Relaxed surfaces of Er2RhSi3 (C2221)

Miller indices refer to the conventional cell with roughly a = 5.7 Å, b = 13.9 Å, c = 5.7 Å. A slab's termination, or an adsorbate's site, needn't be the most stable one. Unless it was free, the lattice is the bulk crystal's, which may come from another functional.

A (110) slab (8 Er, 4 Rh and 12 Si atoms), relaxed in r2SCAN+rVV10:
24
Lattice="5.6127 0 0 0 7.5547 0 0 0 24.1213" pbc="T T F"
Si 0.004 0.531 7.751
Si 3.847 4.188 7.872
Er 2.789 1.525 8.197
Er 1.263 5.492 8.288
Rh 4.169 6.412 8.448
Si 5.575 2.715 8.528
Rh 1.564 3.292 10.17
Si 2.953 6.986 10.322
Er 0.076 0.551 10.771
Er 4.322 4.321 10.834
Si 2.813 1.603 11.197
Si 1.493 5.387 11.214
Si 4.3 2.168 12.908
Si 0.007 5.951 12.924
Er 1.516 3.234 13.287
Er 2.883 7.004 13.351
Si 0.147 0.568 13.799
Rh 4.371 4.263 13.952
Si 2.769 4.839 15.593
Rh 1.362 1.143 15.674
Er 4.069 2.063 15.834
Er 5.595 6.03 15.924
Si 1.041 3.366 16.249
Si 2.81 7.024 16.37
